Relaxed surfaces of AcRhSi3 (I4mm)

Miller indices refer to the conventional cell with roughly a = 4.3 Å, c = 10.0 Å. A slab's termination, or an adsorbate's site, needn't be the most stable one. Unless it was free, the lattice is the bulk crystal's, which may come from another functional.

A (100) slab with Ac2Si8 beyond the crystal's formula (Ac6Rh4Si20), relaxed in r2SCAN:
30
Lattice="4.3565 0 0 0 9.9648 0 0 0 26.6913" pbc="T T F"
Si 0 3.51 7.901
Si 2.178 7.245 7.917
Ac 0 9.783 7.927
Si 0 6.079 7.975
Si 2.178 2.421 8.092
Si 2.178 0.95 10.059
Si 0 2.347 10.079
Rh 2.178 8.456 10.079
Ac 2.178 4.962 10.171
Si 0 7.405 10.155
Rh 0 3.426 12.225
Si 2.178 2.382 12.313
Si 0 5.927 12.273
Si 2.178 7.373 12.265
Ac 0 9.937 12.273
Si 2.178 0.945 14.418
Si 0 2.39 14.426
Ac 2.178 4.955 14.418
Si 0 7.365 14.378
Rh 2.178 8.409 14.466
Si 2.178 2.423 16.536
Ac 0 9.944 16.52
Rh 0 3.474 16.613
Si 0 5.932 16.632
Si 2.178 7.329 16.612
Si 0 7.404 18.599
Si 2.178 1.097 18.717
Si 0 2.263 18.774
Ac 2.178 4.8 18.765
Si 2.178 8.493 18.791

A (100) slab with Ac2Si4 beyond the crystal's formula (Ac6Rh4Si16), relaxed in r2SCAN:
26
Lattice="4.3565 0 0 0 9.9648 0 0 0 26.6913" pbc="T T F"
Si 2.178 7.492 7.874
Si 0 6.422 7.981
Ac 0 9.788 8.101
Ac 2.178 4.851 9.922
Si 0 2.27 10.111
Si 2.178 0.946 10.181
Si 0 7.417 10.218
Rh 2.178 8.478 10.153
Si 2.178 2.353 12.237
Si 0 5.821 12.182
Si 2.178 7.299 12.225
Rh 0 3.376 12.264
Ac 0 9.895 12.373
Ac 2.178 4.913 14.319
Rh 2.178 8.359 14.427
Si 2.178 0.839 14.509
Si 0 2.317 14.466
Si 0 7.336 14.454
Si 2.178 2.434 16.473
Rh 0 3.495 16.538
Si 0 5.929 16.51
Si 2.178 7.252 16.58
Ac 0 9.834 16.769
Ac 2.178 4.806 18.59
Si 2.178 1.44 18.711
Si 0 2.51 18.817

A (100) slab with Ac2Si8 beyond the crystal's formula (Ac10Rh8Si32), relaxed in r2SCAN:
50
Lattice="8.713 0 0 0 9.9648 0 0 0 24.513" pbc="T T F"
Si 4.357 5.976 7.917
Si 2.225 7.328 7.898
Si 6.488 7.328 7.898
Ac 0 9.857 7.931
Ac 4.357 9.868 7.922
Si 2.287 2.422 7.965
Si 6.426 2.422 7.965
Si 0 3.405 7.976
Si 0 6.184 8.002
Rh 4.357 3.521 8.058
Si 2.183 0.923 10.048
Si 6.53 0.923 10.048
Si 0 2.334 10.139
Si 4.357 2.356 10.067
Ac 2.184 4.952 10.1
Ac 6.529 4.952 10.1
Si 4.357 7.376 10.075
Rh 2.174 8.429 10.1
Rh 6.539 8.429 10.1
Si 0 7.398 10.185
Si 2.191 2.371 12.257
Si 6.522 2.371 12.257
Rh 0 3.425 12.257
Rh 4.357 3.404 12.257
Si 0 5.893 12.257
Si 4.357 5.869 12.257
Si 2.197 7.359 12.257
Si 6.516 7.359 12.257
Ac 0 9.945 12.257
Ac 4.357 9.932 12.257
Si 0 7.398 14.328
Si 0 2.334 14.374
Si 4.357 2.356 14.446
Ac 2.184 4.952 14.413
Ac 6.529 4.952 14.413
Si 4.357 7.376 14.438
Rh 2.174 8.429 14.413
Rh 6.539 8.429 14.413
Si 2.183 0.923 14.465
Si 6.53 0.923 14.465
Si 2.287 2.422 16.548
Si 6.426 2.422 16.548
Si 0 3.405 16.538
Rh 4.357 3.521 16.455
Si 0 6.184 16.511
Si 4.357 5.976 16.596
Si 2.225 7.328 16.615
Si 6.488 7.328 16.615
Ac 0 9.857 16.582
Ac 4.357 9.868 16.591

A (100) slab with Ac4Si10 beyond the crystal's formula (Ac12Rh8Si34), relaxed in r2SCAN:
54
Lattice="8.713 0 0 0 9.9648 0 0 0 26.6913" pbc="T T F"
Si 2.174 7.465 7.864
Si 6.543 7.514 7.886
Si 4.375 6.423 7.998
Si 8.696 6.407 7.992
Ac 0.052 9.786 8.031
Ac 4.3 9.788 8.035
Si 2.179 2.298 8.415
Ac 6.536 4.873 9.967
Ac 2.195 4.987 10
Si 6.529 1.002 10.088
Si 0.178 2.295 10.061
Si 4.204 2.289 10.094
Si 2.184 0.765 10.225
Si 4.389 7.427 10.221
Si 8.685 7.424 10.207
Rh 2.177 8.395 10.177
Rh 6.539 8.508 10.162
Si 6.532 2.361 12.225
Rh 0.023 3.381 12.209
Rh 4.338 3.378 12.239
Si 8.709 5.831 12.211
Si 4.364 5.853 12.235
Si 6.553 7.323 12.238
Si 2.183 2.336 12.307
Si 2.156 7.324 12.298
Ac 8.705 9.908 12.337
Ac 4.362 9.887 12.353
Ac 6.529 4.904 14.338
Si 0.022 2.342 14.393
Ac 2.186 4.926 14.354
Si 8.708 7.319 14.384
Si 2.183 0.848 14.481
Si 6.527 0.87 14.456
Si 4.338 2.34 14.454
Si 4.359 7.343 14.467
Rh 2.156 8.363 14.482
Rh 6.554 8.36 14.452
Si 2.206 2.442 16.484
Si 6.502 2.444 16.47
Rh 0.001 3.413 16.514
Rh 4.352 3.525 16.529
Si 8.707 5.747 16.466
Si 4.362 5.984 16.603
Si 2 7.278 16.63
Si 6.688 7.272 16.597
Ac 8.696 0.004 16.691
Ac 4.356 9.856 16.724
Si -0.001 7.28 18.276
Si 2.195 1.425 18.699
Si 6.516 1.441 18.693
Ac 2.126 4.804 18.66
Ac 6.591 4.805 18.657
Si 0.005 2.483 18.827
Si 4.348 2.532 18.805

A (100) slab with Ac2Si6 beyond the crystal's formula (Ac6Rh4Si18), relaxed in r2SCAN:
28
Lattice="4.3565 0 0 0 9.9648 0 0 0 26.6913" pbc="T T F"
Si 2.178 7.506 7.866
Si 0 6.431 7.998
Ac 0 9.808 7.977
Si 2.178 2.319 8.397
Si 0 2.371 9.947
Ac 2.178 4.986 10.006
Si 2.178 0.791 10.173
Si 0 7.43 10.213
Rh 2.178 8.416 10.19
Rh 0 3.367 12.176
Si 2.178 2.332 12.268
Si 0 5.841 12.253
Si 2.178 7.326 12.315
Ac 0 9.89 12.325
Si 2.178 0.859 14.438
Si 0 2.344 14.376
Ac 2.178 4.907 14.367
Si 0 7.314 14.423
Rh 2.178 8.349 14.516
Si 2.178 2.447 16.478
Rh 0 3.433 16.501
Si 0 5.773 16.518
Ac 0 0.004 16.685
Si 2.178 7.354 16.745
Si 0 7.301 18.294
Si 2.178 1.448 18.693
Ac 2.178 4.826 18.714
Si 0 2.524 18.825

A (100) slab with Ac4Si6 beyond the crystal's formula (Ac12Rh8Si30), relaxed in r2SCAN:
50
Lattice="8.713 0 0 0 9.9648 0 0 0 26.6913" pbc="T T F"
Si 2.245 7.527 7.789
Si 6.458 7.514 7.816
Si 4.345 6.548 8.037
Ac 8.71 9.694 8.105
Ac 4.36 9.882 8.057
Ac 2.206 4.915 9.949
Ac 6.505 4.909 9.954
Si 2.181 0.947 10.139
Si 0.011 2.303 10.051
Si 4.341 2.299 10.127
Rh 2.173 8.463 10.099
Rh 6.545 8.468 10.112
Si 6.531 0.947 10.156
Si 0 7.371 10.341
Si 4.362 7.451 10.305
Si 2.188 2.356 12.187
Si 6.529 2.359 12.236
Si 8.71 5.8 12.169
Si 4.365 5.855 12.217
Si 2.087 7.339 12.219
Si 6.626 7.338 12.225
Rh 0.009 3.367 12.256
Rh 4.352 3.398 12.268
Ac 0.004 9.934 12.369
Ac 4.35 9.905 12.368
Ac 6.541 4.922 14.323
Ac 2.174 4.952 14.322
Rh 2.169 8.349 14.436
Rh 6.539 8.38 14.423
Si 2.182 0.817 14.522
Si 6.527 0.872 14.474
Si 0.091 2.357 14.472
Si 4.265 2.355 14.466
Si 4.363 7.341 14.455
Si 8.703 7.339 14.505
Si 2.179 2.388 16.35
Si 6.53 2.468 16.386
Si 4.36 5.929 16.536
Rh 0.005 3.48 16.592
Rh 4.347 3.485 16.579
Si 8.71 5.93 16.552
Si 2.168 7.286 16.64
Si 6.551 7.282 16.564
Ac 4.386 9.891 16.737
Ac 8.685 9.898 16.742
Ac 2.181 4.712 18.587
Ac 6.532 4.899 18.635
Si 6.546 1.566 18.654
Si 4.434 2.532 18.875
Si 8.646 2.544 18.903
